Relaxed structures from a DFT study of these cases:
- a 2-atom Ni cluster on α-cristobalite SiO2(101) with 4.9 F per nm²
- a single Ni adatom on α-cristobalite SiO2(101) with 4.9 F per nm²
- a 3-atom Ni cluster on α-cristobalite SiO2(101) with 4.9 F per nm²
- a 4-atom Ni cluster on α-cristobalite SiO2(101) with 4.9 F per nm²
- a 5-atom Ni cluster on α-cristobalite SiO2(101) with 4.9 F per nm²
- a 6-atom Ni cluster on α-cristobalite SiO2(101) with 4.9 F per nm²

They can include metastable forms and reference structures, such as a clean host or a free molecule. Learned potentials proposed many of the starting structures, and made any amorphous part.

A slab (F8H8Ni6O56Si32, net moment 8 μB), relaxed in r2SCAN+rVV10 with the first 40 atoms held:
110
Lattice="12.8567 0 0 -2.0524 12.6918 0 0 0 26.7" pbc="T T F"
H 7.08 2.814 2
H 3.353 5.987 2
H -0.375 9.16 2
H 8.755 12.333 2
H 1.73 0.184 2.474
H 10.859 3.357 2.474
H 7.132 6.53 2.474
H 3.405 9.703 2.474
O 5.86 1.102 3.332
O 2.133 4.275 3.332
O 11.262 7.448 3.332
O 7.535 10.621 3.332
Si 6.589 2.542 3.355
Si 2.862 5.715 3.355
Si -0.866 8.888 3.355
Si 8.264 12.061 3.355
Si 2.254 0.294 3.843
O 9.267 0.518 3.774
Si 11.383 3.467 3.843
O 5.539 3.691 3.774
Si 7.656 6.64 3.843
O 1.812 6.864 3.774
Si 3.929 9.813 3.843
O 10.941 10.037 3.774
O 0 2.816 3.898
O 9.129 5.989 3.898
O 5.402 9.162 3.898
O 1.675 12.335 3.898
Si 5.232 0.017 4.345
O 2.383 1.84 4.29
Si 1.505 3.19 4.345
O 11.512 5.013 4.29
Si 10.634 6.363 4.345
O 7.785 8.186 4.29
Si 6.907 9.536 4.345
O 4.058 11.359 4.29
O 7.806 2.578 4.414
O 4.078 5.75 4.414
O 0.351 8.923 4.414
O 9.48 12.096 4.414
Si 9.103 1.719 4.846
Si 5.376 4.892 4.845
Si 1.649 8.064 4.844
O 10.407 2.674 4.866
O 6.68 5.847 4.866
O 2.953 9.019 4.866
Si 10.778 11.234 4.851
O -0.776 12.191 4.865
O 5.267 0.664 5.825
O 1.534 3.835 5.827
O 10.672 6.989 5.832
O 6.925 10.173 5.83
O 8.901 1.131 6.335
O 5.172 4.304 6.332
O 1.444 7.468 6.329
O 10.597 10.624 6.338
Si 4.686 0.417 7.308
O 0.148 2.204 7.307
Si 0.95 3.607 7.313
Si 10.097 6.763 7.319
O 5.608 8.502 7.345
Si 6.355 9.934 7.319
O 1.876 11.68 7.29
O 9.322 5.346 7.351
O 3.649 1.588 7.696
O -0.06 4.802 7.699
O 9.073 7.964 7.662
O 5.324 11.11 7.709
Si 9.486 1.317 7.832
Si 5.765 4.479 7.827
Si 2.051 7.652 7.817
Si -1.655 10.854 7.826
O 10.951 0.648 7.935
O 7.233 3.815 7.915
O 3.514 6.978 7.904
O -0.194 10.18 7.944
O -1.525 12.434 8.106
O 9.644 2.878 8.213
O 5.922 6.039 8.218
O 2.221 9.217 8.178
Si 12.467 1.047 8.286
Si 8.74 4.204 8.327
Si 5.02 7.365 8.323
Si 1.333 10.547 8.294
O 5.882 0.443 8.389
O 2.153 3.609 8.389
O 11.297 6.816 8.396
O 7.576 9.986 8.376
O 8.482 0.569 8.842
Si 3.469 2.769 8.785
O 4.761 3.728 8.835
Si -0.244 5.975 8.796
O 1.05 6.93 8.848
Si 8.866 9.116 8.769
O 10.177 10.088 8.848
Si 5.144 12.296 8.794
F 12.569 1.598 9.764
F 8.788 4.741 9.801
F 5.058 7.91 9.795
F 1.515 11.114 9.763
F 3.27 2.151 10.21
F -0.447 5.346 10.215
F 8.654 8.455 10.169
F 4.938 11.68 10.218
Ni 10.888 10.568 10.809
Ni 0.084 11.322 11.708
Ni 0.358 0.012 11.769
Ni -1.158 9.695 12.809
Ni 9.925 11.076 12.885
Ni -0.91 11.785 13.717

A slab (F8H8Ni6O56Si32, net moment 6 μB), relaxed in r2SCAN+rVV10 with the first 40 atoms held:
110
Lattice="12.8567 0 0 -2.0524 12.6918 0 0 0 26.7" pbc="T T F"
H 7.08 2.814 2
H 3.353 5.987 2
H -0.375 9.16 2
H 8.755 12.333 2
H 1.73 0.184 2.474
H 10.859 3.357 2.474
H 7.132 6.53 2.474
H 3.405 9.703 2.474
O 5.86 1.102 3.332
O 2.133 4.275 3.332
O 11.262 7.448 3.332
O 7.535 10.621 3.332
Si 6.589 2.542 3.355
Si 2.862 5.715 3.355
Si -0.866 8.888 3.355
Si 8.264 12.061 3.355
Si 2.254 0.294 3.843
O 9.267 0.518 3.774
Si 11.383 3.467 3.843
O 5.539 3.691 3.774
Si 7.656 6.64 3.843
O 1.812 6.864 3.774
Si 3.929 9.813 3.843
O 10.941 10.037 3.774
O 0 2.816 3.898
O 9.129 5.989 3.898
O 5.402 9.162 3.898
O 1.675 12.335 3.898
Si 5.232 0.017 4.345
O 2.383 1.84 4.29
Si 1.505 3.19 4.345
O 11.512 5.013 4.29
Si 10.634 6.363 4.345
O 7.785 8.186 4.29
Si 6.907 9.536 4.345
O 4.058 11.359 4.29
O 7.806 2.578 4.414
O 4.078 5.75 4.414
O 0.351 8.923 4.414
O 9.48 12.096 4.414
Si 9.105 1.72 4.84
Si 5.375 4.893 4.846
Si 1.646 8.066 4.849
Si 10.779 11.239 4.838
O 10.407 2.676 4.865
O 6.682 5.842 4.866
O 2.954 9.015 4.868
O -0.776 12.197 4.861
O 5.256 0.648 5.834
O 1.612 3.811 5.825
O 10.654 6.968 5.844
O 6.926 10.144 5.841
O 8.906 1.135 6.328
O 5.159 4.316 6.338
O 10.582 10.637 6.308
O 1.422 7.514 6.358
Si 4.672 0.407 7.317
O 0.106 2.28 7.319
Si 0.99 3.628 7.292
O 1.833 11.687 7.324
O 9.204 5.484 7.439
Si 10.085 6.855 7.352
O 5.594 8.553 7.432
Si 6.401 9.961 7.362
O 0.063 4.912 7.561
O 3.643 1.592 7.697
O 9.254 8.156 7.723
O 5.361 11.171 7.675
Si 9.484 1.361 7.818
Si 5.721 4.506 7.84
Si 2.035 7.713 7.838
Si -1.732 10.906 7.8
O 7.192 3.84 7.947
O 3.487 7.039 7.919
O 10.948 0.706 7.963
O -0.28 10.202 7.961
O 9.635 2.947 8.139
O -1.497 12.493 8.067
Si 12.477 1.087 8.281
Si 8.7 4.241 8.298
O 5.858 6.054 8.254
O 2.138 9.26 8.272
Si 1.231 10.593 8.339
O 5.865 0.442 8.401
O 2.142 3.598 8.419
O 11.3 6.719 8.41
Si 5 7.408 8.382
O 7.583 10.055 8.429
O 8.462 0.659 8.843
Si 3.463 2.757 8.797
Si -0.222 5.934 8.768
O 10.025 10.358 8.822
Si 5.161 12.329 8.773
O 4.74 3.731 8.853
O 1.027 6.988 8.922
Si 8.771 9.061 9.036
F 7.678 7.908 9.645
F 12.599 1.561 9.779
F 1.312 11.178 9.798
F 8.757 4.632 9.859
F 4.917 7.89 9.874
F -0.309 5.05 10.073
F 3.273 2.13 10.22
F 4.992 11.709 10.204
Ni 0.238 8.009 10.696
Ni 9.708 10.453 10.729
Ni 9.446 8.192 11.064
Ni 9.37 5.917 11.437
Ni -1.39 9.224 11.569
Ni 11.377 6.973 11.735

A slab (F8H8Ni6O56Si32, net moment 8 μB), relaxed in r2SCAN+rVV10 with the first 40 atoms held:
110
Lattice="12.8567 0 0 -2.0524 12.6918 0 0 0 26.7" pbc="T T F"
H 7.08 2.814 2
H 3.353 5.987 2
H -0.375 9.16 2
H 8.755 12.333 2
H 1.73 0.184 2.474
H 10.859 3.357 2.474
H 7.132 6.53 2.474
H 3.405 9.703 2.474
O 5.86 1.102 3.332
O 2.133 4.275 3.332
O 11.262 7.448 3.332
O 7.535 10.621 3.332
Si 6.589 2.542 3.355
Si 2.862 5.715 3.355
Si -0.866 8.888 3.355
Si 8.264 12.061 3.355
Si 2.254 0.294 3.843
O 9.267 0.518 3.774
Si 11.383 3.467 3.843
O 5.539 3.691 3.774
Si 7.656 6.64 3.843
O 1.812 6.864 3.774
Si 3.929 9.813 3.843
O 10.941 10.037 3.774
O 0 2.816 3.898
O 9.129 5.989 3.898
O 5.402 9.162 3.898
O 1.675 12.335 3.898
Si 5.232 0.017 4.345
O 2.383 1.84 4.29
Si 1.505 3.19 4.345
O 11.512 5.013 4.29
Si 10.634 6.363 4.345
O 7.785 8.186 4.29
Si 6.907 9.536 4.345
O 4.058 11.359 4.29
O 7.806 2.578 4.414
O 4.078 5.75 4.414
O 0.351 8.923 4.414
O 9.48 12.096 4.414
Si 9.104 1.719 4.848
Si 5.375 4.891 4.849
Si 1.648 8.065 4.847
Si 10.778 11.237 4.846
O 10.409 2.672 4.866
O 6.68 5.844 4.867
O 2.953 9.019 4.866
O -0.775 12.193 4.866
O 5.271 0.646 5.833
O 1.526 3.825 5.83
O 10.683 7.021 5.82
O 6.939 10.157 5.835
O 8.902 1.137 6.339
O 5.161 4.308 6.342
O 1.445 7.472 6.333
O 10.575 10.645 6.331
O 9.426 5.248 7.225
Si 4.72 0.352 7.319
Si 1.001 3.546 7.327
Si 10.125 6.705 7.298
O 5.64 8.444 7.325
Si 6.385 9.88 7.325
O 1.925 11.61 7.306
O 0.294 2.094 7.352
O 3.664 1.505 7.723
O 9.053 7.831 7.731
O 5.347 11.045 7.727
Si 9.522 1.277 7.827
O 7.29 3.836 7.825
Si 5.803 4.456 7.821
O -0.055 4.683 7.757
Si 2.053 7.62 7.825
Si -1.672 10.779 7.823
O 11 0.634 7.876
O 3.522 6.958 7.89
O -0.196 10.128 7.88
O 2.201 9.171 8.248
Si 12.505 0.984 8.326
O 9.664 2.831 8.255
O 2.252 3.621 8.348
Si 8.797 4.18 8.257
O 5.908 5.997 8.272
Si 5.024 7.34 8.323
Si 1.309 10.506 8.305
O -1.533 12.327 8.26
O 5.932 0.395 8.383
O 11.326 6.744 8.373
O 7.604 9.905 8.381
O 8.557 0.472 8.837
Si 3.506 2.713 8.777
O 4.864 3.602 8.841
Si -0.229 5.901 8.805
O 1.071 6.845 8.837
Si 8.902 9.043 8.791
O 10.21 9.979 8.822
Si 5.184 12.238 8.809
F 8.903 4.911 9.669
F 12.525 1.545 9.793
F 5.052 7.92 9.782
F 1.341 11.091 9.763
F 3.248 2.134 10.208
F -0.448 5.327 10.245
F 8.695 8.454 10.226
F 4.986 11.595 10.222
Ni 6.133 2.757 10.686
Ni 8.166 1.819 11.405
Ni 7.832 4.066 11.513
Ni 6.207 1.429 12.652
Ni 5.884 3.664 12.754
Ni 7.901 2.695 13.465

A slab (F8H8Ni6O56Si32, net moment 6 μB), relaxed in r2SCAN+rVV10 with the first 40 atoms held:
110
Lattice="12.8567 0 0 -2.0524 12.6918 0 0 0 26.7" pbc="T T F"
H 7.08 2.814 2
H 3.353 5.987 2
H -0.375 9.16 2
H 8.755 12.333 2
H 1.73 0.184 2.474
H 10.859 3.357 2.474
H 7.132 6.53 2.474
H 3.405 9.703 2.474
O 5.86 1.102 3.332
O 2.133 4.275 3.332
O 11.262 7.448 3.332
O 7.535 10.621 3.332
Si 6.589 2.542 3.355
Si 2.862 5.715 3.355
Si -0.866 8.888 3.355
Si 8.264 12.061 3.355
Si 2.254 0.294 3.843
O 9.267 0.518 3.774
Si 11.383 3.467 3.843
O 5.539 3.691 3.774
Si 7.656 6.64 3.843
O 1.812 6.864 3.774
Si 3.929 9.813 3.843
O 10.941 10.037 3.774
O 0 2.816 3.898
O 9.129 5.989 3.898
O 5.402 9.162 3.898
O 1.675 12.335 3.898
Si 5.232 0.017 4.345
O 2.383 1.84 4.29
Si 1.505 3.19 4.345
O 11.512 5.013 4.29
Si 10.634 6.363 4.345
O 7.785 8.186 4.29
Si 6.907 9.536 4.345
O 4.058 11.359 4.29
O 7.806 2.578 4.414
O 4.078 5.75 4.414
O 0.351 8.923 4.414
O 9.48 12.096 4.414
Si 9.104 1.716 4.844
Si 5.373 4.891 4.849
Si 1.649 8.066 4.847
Si 10.774 11.237 4.843
O 10.401 2.678 4.866
O 6.679 5.845 4.866
O 2.954 9.022 4.865
O -0.768 12.176 4.86
O 5.276 0.661 5.827
O 1.538 3.833 5.823
O 10.688 7.005 5.828
O 6.958 10.18 5.826
O 8.914 1.094 6.325
O 5.159 4.324 6.347
O 1.461 7.505 6.349
O 10.555 10.604 6.317
Si 4.781 0.446 7.342
Si 10.161 6.778 7.332
O 5.67 8.502 7.343
Si 6.417 9.928 7.317
Si 1.056 3.598 7.351
O 9.364 5.379 7.365
O 1.998 11.699 7.419
O 0.451 2.136 7.494
O 0.013 4.778 7.725
O 9.168 7.996 7.719
Si -1.613 10.891 7.749
O 5.38 11.095 7.724
O 11.133 0.736 7.773
Si 9.65 1.316 7.753
O 3.751 1.605 7.764
O 7.274 3.847 7.838
Si 5.807 4.498 7.82
Si 2.076 7.671 7.836
O -0.168 10.153 7.81
O 3.551 7.021 7.899
O -1.393 12.445 8.029
O 9.636 2.872 8.139
O 5.953 6.054 8.23
O 6.064 0.529 8.339
O 2.34 3.773 8.333
Si 8.773 4.204 8.291
Si 5.057 7.381 8.322
O 2.226 9.23 8.258
Si 1.313 10.547 8.303
O 11.371 6.806 8.393
O 7.636 9.994 8.378
Si 12.535 1.161 8.597
O 8.73 0.46 8.839
Si 3.553 2.834 8.795
Si -0.182 5.95 8.808
Si 8.957 9.174 8.788
Si 5.274 12.322 8.758
O 4.89 3.722 8.893
O 1.103 6.921 8.87
O 10.257 10.164 8.87
F 11.917 2.534 9.49
F 8.795 4.69 9.786
F 5.102 7.939 9.792
F 1.216 11.105 9.786
Ni 1.139 0.004 10.083
F 3.255 2.222 10.215
F -0.397 5.378 10.25
F 8.781 8.578 10.229
F 5.065 11.775 10.217
Ni 8.093 12.455 10.413
Ni 10.136 11.316 10.625
Ni 12.083 0.972 10.895
Ni -1.445 12.361 12.29
Ni 9.071 12.28 12.451

A slab (F8H8Ni6O56Si32, net moment 4 μB), relaxed in r2SCAN+rVV10 with the first 40 atoms held:
110
Lattice="12.8567 0 0 -2.0524 12.6918 0 0 0 26.7" pbc="T T F"
H 7.08 2.814 2
H 3.353 5.987 2
H -0.375 9.16 2
H 8.755 12.333 2
H 1.73 0.184 2.474
H 10.859 3.357 2.474
H 7.132 6.53 2.474
H 3.405 9.703 2.474
O 5.86 1.102 3.332
O 2.133 4.275 3.332
O 11.262 7.448 3.332
O 7.535 10.621 3.332
Si 6.589 2.542 3.355
Si 2.862 5.715 3.355
Si -0.866 8.888 3.355
Si 8.264 12.061 3.355
Si 2.254 0.294 3.843
O 9.267 0.518 3.774
Si 11.383 3.467 3.843
O 5.539 3.691 3.774
Si 7.656 6.64 3.843
O 1.812 6.864 3.774
Si 3.929 9.813 3.843
O 10.941 10.037 3.774
O 0 2.816 3.898
O 9.129 5.989 3.898
O 5.402 9.162 3.898
O 1.675 12.335 3.898
Si 5.232 0.017 4.345
O 2.383 1.84 4.29
Si 1.505 3.19 4.345
O 11.512 5.013 4.29
Si 10.634 6.363 4.345
O 7.785 8.186 4.29
Si 6.907 9.536 4.345
O 4.058 11.359 4.29
O 7.806 2.578 4.414
O 4.078 5.75 4.414
O 0.351 8.923 4.414
O 9.48 12.096 4.414
Si 9.104 1.719 4.846
Si 5.377 4.892 4.847
Si 1.648 8.065 4.84
Si 10.775 11.239 4.837
O 10.406 2.677 4.864
O 6.68 5.849 4.864
O 2.957 9.009 4.859
O -0.782 12.196 4.863
O 5.255 0.625 5.838
O 1.556 3.831 5.829
O 10.676 7.012 5.827
O 6.945 10.177 5.826
O 8.928 1.137 6.342
O 5.203 4.313 6.343
O 1.471 7.418 6.312
O 10.543 10.649 6.322
Si 1.071 3.62 7.348
Si 10.176 6.77 7.335
Si 4.764 0.414 7.369
O 0.279 2.221 7.419
O 9.427 5.349 7.382
Si 6.481 9.982 7.354
O 5.776 8.539 7.479
O -0.052 10.188 7.607
O 1.983 11.711 7.555
O 3.761 1.636 7.726
Si 2.181 7.725 7.73
Si -1.497 10.843 7.705
O 11.056 0.657 7.846
Si 9.585 1.317 7.811
Si 5.853 4.489 7.814
O 0.086 4.836 7.759
O 3.623 6.995 7.809
O 9.16 7.942 7.781
O 5.452 11.138 7.777
O 7.324 3.823 7.861
O 2.347 9.268 8.039
O -1.435 12.4 8.124
O 9.743 2.88 8.197
O 6.022 6.047 8.206
O 6.056 0.567 8.341
Si 12.558 1.011 8.304
Si 8.821 4.188 8.317
Si 5.104 7.36 8.335
O 7.787 10.094 8.317
O 2.3 3.681 8.386
O 11.419 6.834 8.366
Si 1.336 10.524 8.54
Si 3.592 2.809 8.806
Si -0.115 6.042 8.794
Si 9.033 9.197 8.773
O 10.42 10.058 8.837
Si 5.25 12.365 8.81
O 8.636 0.576 8.877
O 4.891 3.757 8.876
O 1.189 7.021 8.865
F 12.57 1.449 9.815
F 8.84 4.7 9.804
F 5.04 7.803 9.843
F 3.355 2.22 10.239
F -0.311 5.418 10.249
F 8.75 8.693 10.247
F 4.995 11.794 10.247
Ni 0.776 8.439 10.366
Ni -1.049 9.735 10.351
Ni 1.106 10.747 10.646
Ni -0.525 7.173 11.743
Ni 10.666 8.596 11.949
Ni -0.056 9.335 12.37
F 1.019 10.886 12.536

A slab (F8H8Ni6O56Si32, net moment 6 μB), relaxed in PBEsol with the first 40 atoms held:
110
Lattice="12.8567 0 0 -2.0524 12.6918 0 0 0 26.7" pbc="T T F"
H 7.08 2.814 2
H 3.353 5.987 2
H -0.375 9.16 2
H 8.755 12.333 2
H 1.73 0.184 2.474
H 10.859 3.357 2.474
H 7.132 6.53 2.474
H 3.405 9.703 2.474
O 5.86 1.102 3.332
O 2.133 4.275 3.332
O 11.262 7.448 3.332
O 7.535 10.621 3.332
Si 6.589 2.542 3.355
Si 2.862 5.715 3.355
Si -0.866 8.888 3.355
Si 8.264 12.061 3.355
Si 2.254 0.294 3.843
O 9.267 0.518 3.774
Si 11.383 3.467 3.843
O 5.539 3.691 3.774
Si 7.656 6.64 3.843
O 1.812 6.864 3.774
Si 3.929 9.813 3.843
O 10.941 10.037 3.774
O 0 2.816 3.898
O 9.129 5.989 3.898
O 5.402 9.162 3.898
O 1.675 12.335 3.898
Si 5.232 0.017 4.345
O 2.383 1.84 4.29
Si 1.505 3.19 4.345
O 11.512 5.013 4.29
Si 10.634 6.363 4.345
O 7.785 8.186 4.29
Si 6.907 9.536 4.345
O 4.058 11.359 4.29
O 7.806 2.578 4.414
O 4.078 5.75 4.414
O 0.351 8.923 4.414
O 9.48 12.096 4.414
Si 9.107 1.719 4.853
O 10.414 2.678 4.883
Si 5.377 4.892 4.857
O 6.689 5.843 4.884
Si 1.649 8.065 4.864
O 2.96 9.017 4.884
Si 10.782 11.238 4.851
O -0.77 12.198 4.878
O 5.265 0.651 5.842
O 1.618 3.797 5.838
O 10.633 6.954 5.857
O 6.935 10.14 5.852
O 10.588 10.641 6.335
O 8.906 1.141 6.352
O 5.151 4.322 6.359
O 1.429 7.526 6.388
Si 4.694 0.414 7.337
Si 1.02 3.649 7.327
O 1.848 11.692 7.349
O 0.107 2.317 7.399
Si 10.112 6.868 7.393
Si 6.436 9.969 7.392
O 5.635 8.555 7.489
O 0.122 4.965 7.58
O 9.245 5.493 7.561
O 3.659 1.6 7.721
O 5.379 11.173 7.702
Si 9.502 1.359 7.845
O 9.272 8.175 7.753
Si -1.706 10.923 7.826
O 7.218 3.823 7.925
Si 5.745 4.505 7.858
O 3.525 7.036 7.927
Si 2.074 7.727 7.864
O 10.967 0.687 7.975
O -0.258 10.198 7.995
O -1.457 12.514 8.09
O 9.673 2.944 8.192
Si 12.488 1.093 8.335
O 5.904 6.05 8.295
O 2.184 9.277 8.309
O 5.889 0.46 8.427
Si 8.71 4.222 8.365
O 11.375 6.788 8.406
Si 5.032 7.404 8.434
Si 1.255 10.603 8.383
O 2.185 3.627 8.45
O 7.631 10.098 8.452
Si 3.496 2.763 8.835
Si -0.18 5.959 8.818
Si 5.181 12.332 8.81
O 8.49 0.66 8.892
O 4.787 3.728 8.902
O 10.053 10.381 8.875
O 1.089 7.009 8.995
Si 8.793 9.071 9.082
F 7.662 7.972 9.697
F 12.581 1.515 9.857
F 4.917 7.859 9.94
F 1.336 11.189 9.85
F 8.674 4.536 9.958
F -0.277 5.018 10.094
F 3.293 2.138 10.267
F 4.997 11.716 10.25
Ni 0.209 8.022 10.612
Ni 9.889 10.475 10.774
Ni 9.571 6.029 11.14
Ni 9.618 8.256 11.092
Ni 11.456 6.95 11.731
Ni -1.273 9.254 11.653

A slab (F8H8Ni6O56Si32, net moment 6 μB), relaxed in rev-vdW-DF2 with the first 40 atoms held:
110
Lattice="12.8567 0 0 -2.0524 12.6918 0 0 0 26.7" pbc="T T F"
H 7.08 2.814 2
H 3.353 5.987 2
H -0.375 9.16 2
H 8.755 12.333 2
H 1.73 0.184 2.474
H 10.859 3.357 2.474
H 7.132 6.53 2.474
H 3.405 9.703 2.474
O 5.86 1.102 3.332
O 2.133 4.275 3.332
O 11.262 7.448 3.332
O 7.535 10.621 3.332
Si 6.589 2.542 3.355
Si 2.862 5.715 3.355
Si -0.866 8.888 3.355
Si 8.264 12.061 3.355
Si 2.254 0.294 3.843
O 9.267 0.518 3.774
Si 11.383 3.467 3.843
O 5.539 3.691 3.774
Si 7.656 6.64 3.843
O 1.812 6.864 3.774
Si 3.929 9.813 3.843
O 10.941 10.037 3.774
O 0 2.816 3.898
O 9.129 5.989 3.898
O 5.402 9.162 3.898
O 1.675 12.335 3.898
Si 5.232 0.017 4.345
O 2.383 1.84 4.29
Si 1.505 3.19 4.345
O 11.512 5.013 4.29
Si 10.634 6.363 4.345
O 7.785 8.186 4.29
Si 6.907 9.536 4.345
O 4.058 11.359 4.29
O 7.806 2.578 4.414
O 4.078 5.75 4.414
O 0.351 8.923 4.414
O 9.48 12.096 4.414
Si 9.106 1.716 4.86
O 10.415 2.677 4.892
Si 5.376 4.889 4.865
O 6.691 5.842 4.894
Si 1.647 8.062 4.869
O 2.961 9.016 4.894
Si 10.78 11.235 4.857
O -0.768 12.197 4.888
O 5.263 0.664 5.841
O 1.618 3.814 5.836
O 10.649 6.97 5.857
O 6.933 10.153 5.851
O 10.572 10.621 6.336
O 8.896 1.122 6.355
O 5.144 4.302 6.362
O 1.41 7.503 6.386
Si 4.672 0.406 7.328
O 0.122 2.26 7.347
Si 0.997 3.626 7.313
O 1.845 11.666 7.312
Si 10.099 6.858 7.383
Si 6.412 9.962 7.384
O 9.254 5.458 7.511
O 5.626 8.532 7.458
O 0.044 4.907 7.575
O 3.616 1.579 7.717
O 5.336 11.155 7.697
O 9.228 8.146 7.755
Si -1.713 10.879 7.831
Si 9.497 1.329 7.852
O 7.218 3.796 7.932
Si 5.741 4.478 7.866
O 3.515 6.996 7.909
Si 2.06 7.69 7.866
O 10.965 0.649 7.973
O -0.257 10.153 7.98
O -1.457 12.47 8.113
O 9.679 2.916 8.197
Si 12.492 1.062 8.318
O 5.9 6.029 8.302
O 2.188 9.247 8.306
O 5.86 0.453 8.434
Si 8.718 4.206 8.355
O 11.344 6.792 8.434
Si 5.022 7.385 8.415
Si 1.259 10.577 8.356
O 2.154 3.624 8.452
O 7.602 10.098 8.457
Si 3.463 2.747 8.836
Si -0.207 5.938 8.794
Si 5.15 12.313 8.814
O 8.475 0.63 8.895
O 4.769 3.698 8.902
O 10.053 10.325 8.885
O 1.069 6.966 8.982
Si 8.756 9.055 9.085
F 7.62 7.945 9.682
F 12.59 1.539 9.831
F 1.336 11.191 9.819
F 8.709 4.568 9.936
F 4.884 7.87 9.917
F -0.34 5.058 10.112
F 3.252 2.113 10.269
F 4.961 11.686 10.255
Ni 0.232 8.071 10.809
Ni 9.817 10.593 10.793
Ni 9.561 8.354 11.169
Ni 9.541 6.11 11.288
Ni -1.299 9.389 11.685
Ni 11.415 7.073 11.945

A slab (F8H8Ni6O56Si32, net moment 4 μB), relaxed in PBEsol with the first 40 atoms held:
110
Lattice="12.8567 0 0 -2.0524 12.6918 0 0 0 26.7" pbc="T T F"
H 7.08 2.814 2
H 3.353 5.987 2
H -0.375 9.16 2
H 8.755 12.333 2
H 1.73 0.184 2.474
H 10.859 3.357 2.474
H 7.132 6.53 2.474
H 3.405 9.703 2.474
O 5.86 1.102 3.332
O 2.133 4.275 3.332
O 11.262 7.448 3.332
O 7.535 10.621 3.332
Si 6.589 2.542 3.355
Si 2.862 5.715 3.355
Si -0.866 8.888 3.355
Si 8.264 12.061 3.355
Si 2.254 0.294 3.843
O 9.267 0.518 3.774
Si 11.383 3.467 3.843
O 5.539 3.691 3.774
Si 7.656 6.64 3.843
O 1.812 6.864 3.774
Si 3.929 9.813 3.843
O 10.941 10.037 3.774
O 0 2.816 3.898
O 9.129 5.989 3.898
O 5.402 9.162 3.898
O 1.675 12.335 3.898
Si 5.232 0.017 4.345
O 2.383 1.84 4.29
Si 1.505 3.19 4.345
O 11.512 5.013 4.29
Si 10.634 6.363 4.345
O 7.785 8.186 4.29
Si 6.907 9.536 4.345
O 4.058 11.359 4.29
O 7.806 2.578 4.414
O 4.078 5.75 4.414
O 0.351 8.923 4.414
O 9.48 12.096 4.414
Si 9.106 1.716 4.86
O 10.408 2.68 4.884
Si 5.375 4.892 4.859
O 6.687 5.846 4.883
Si 1.651 8.064 4.858
O 2.96 9.023 4.882
Si 10.78 11.234 4.859
O -0.764 12.183 4.876
O 5.258 0.649 5.842
O 1.542 3.845 5.828
O 10.682 6.994 5.841
O 6.955 10.177 5.838
O 10.591 10.603 6.346
O 8.911 1.112 6.359
O 5.154 4.329 6.365
O 1.455 7.492 6.362
O 5.626 8.501 7.345
Si 6.392 9.921 7.328
Si 4.765 0.458 7.37
Si 1.059 3.632 7.365
O 9.374 5.383 7.434
Si 10.162 6.792 7.358
O 0.417 2.179 7.505
O 1.963 11.72 7.49
O 0.014 4.82 7.74
O 9.165 8.021 7.725
O 5.352 11.101 7.722
O 11.133 0.743 7.798
Si 9.641 1.322 7.801
O 3.744 1.637 7.785
Si 5.809 4.511 7.842
Si -1.601 10.899 7.802
O 7.275 3.84 7.854
O 3.544 6.977 7.923
Si 2.082 7.672 7.85
O -0.165 10.139 7.924
O -1.363 12.481 8.003
O 9.636 2.874 8.228
O 2.271 9.235 8.247
O 5.981 6.069 8.257
O 6.059 0.556 8.362
O 2.336 3.803 8.363
Si 8.761 4.212 8.358
O 11.375 6.854 8.424
Si 5.045 7.378 8.352
O 7.59 9.979 8.418
Si 1.333 10.54 8.392
Si 12.537 1.181 8.606
Si 3.552 2.859 8.835
Si -0.18 5.984 8.841
Si 8.928 9.176 8.826
Si 5.242 12.307 8.787
O 8.713 0.449 8.889
O 4.894 3.753 8.937
O 1.108 6.958 8.92
O 10.209 10.207 8.901
F 11.937 2.535 9.56
F 5.085 7.939 9.829
F 8.744 4.691 9.863
F 1.334 11.011 9.907
Ni 0.981 0 9.955
F 5.004 11.751 10.245
F 3.265 2.267 10.271
F -0.405 5.401 10.286
F 8.771 8.537 10.257
Ni 7.931 12.586 10.412
Ni 9.954 11.403 10.538
Ni 11.933 1.069 10.89
Ni -1.514 12.463 12.15
Ni 8.998 12.293 12.358
